Relaxed structures: P4/nmm ZrSiS(001) on Pm-3m ScPt(110)

6 cells of ZrSiS(001) on 5 of ScPt(110), with [120] along [1-1-2]; the film is strained by +3.5% and −2.4% in the plane and −0.1% along its normal. The learned potential PET-MAD placed the film on the substrate, for up to three pairs of terminations. DFT then relaxed up to 6 Å on each side of the interface, with the rest of the substrate held and the rest of the film rigid, and the same atoms of each slab alone.

The strained slab of P4/nmm ZrSiS(001) alone (24 S, 24 Si and 24 Zr atoms), relaxed in r2SCAN+rVV10:
72
Lattice="-6.5641 4.6415 0 -3.2821 -9.2831 0 0 0 28" pbc="T T F"
S -4.925 -6.196 6.822
S -1.643 -4.648 6.822
S -6.566 -3.101 6.822
S -3.284 -1.554 6.822
S -0.002 -0.007 6.822
S -4.925 1.54 6.822
Zr -2.464 -6.969 7.796
Zr -7.387 -5.422 7.796
Zr -4.105 -3.875 7.796
Zr -0.823 -2.328 7.796
Zr -5.746 -0.781 7.796
Zr -2.464 0.767 7.796
Si -4.104 -7.743 9.943
Si -5.746 -4.649 9.943
Si -2.464 -3.102 9.943
Si -7.387 -1.554 9.943
Si -4.105 -0.007 9.943
Si -5.746 3.087 9.943
Si -3.284 -5.422 9.96
Si -8.207 -3.875 9.96
Si -4.925 -2.328 9.96
Si -1.643 -0.781 9.96
Si -6.566 0.766 9.96
Si -3.284 2.314 9.96
Zr -4.925 -6.196 12.136
Zr -6.566 -3.102 12.136
Zr -3.284 -1.555 12.136
Zr -8.207 -0.007 12.136
Zr -4.925 1.54 12.136
Zr -6.566 4.634 12.136
S -2.464 -6.97 13.017
S -7.387 -5.422 13.017
S -4.105 -3.875 13.017
S -0.823 -2.328 13.017
S -5.746 -0.781 13.017
S -2.464 0.766 13.017
S -4.925 -6.198 14.994
S -6.566 -3.104 14.994
S -3.284 -1.557 14.994
S -8.207 -0.01 14.994
S -4.925 1.538 14.994
S -6.566 4.632 14.994
Zr -7.386 -5.425 15.875
Zr -4.104 -3.878 15.875
Zr -9.027 -2.331 15.875
Zr -5.745 -0.784 15.875
Zr -2.463 0.763 15.875
Zr -7.386 2.311 15.875
Si -4.106 -7.744 18.024
Si -3.286 -5.423 18.038
Si -5.747 -4.65 18.024
Si -8.209 -3.876 18.038
Si -2.465 -3.103 18.024
Si -4.927 -2.329 18.038
Si -7.388 -1.555 18.024
Si -1.645 -0.782 18.038
Si -4.106 -0.008 18.024
Si -6.568 0.765 18.038
Si -3.286 2.312 18.038
Si -5.747 3.086 18.024
Zr -4.925 -6.194 20.187
Zr -1.643 -4.646 20.187
Zr -6.566 -3.099 20.187
Zr -3.284 -1.552 20.187
Zr -0.002 -0.005 20.187
Zr -4.925 1.542 20.187
S -2.466 -6.968 21.133
S -7.389 -5.421 21.133
S -4.107 -3.874 21.133
S -0.825 -2.327 21.133
S -5.748 -0.78 21.133
S -2.466 0.768 21.133
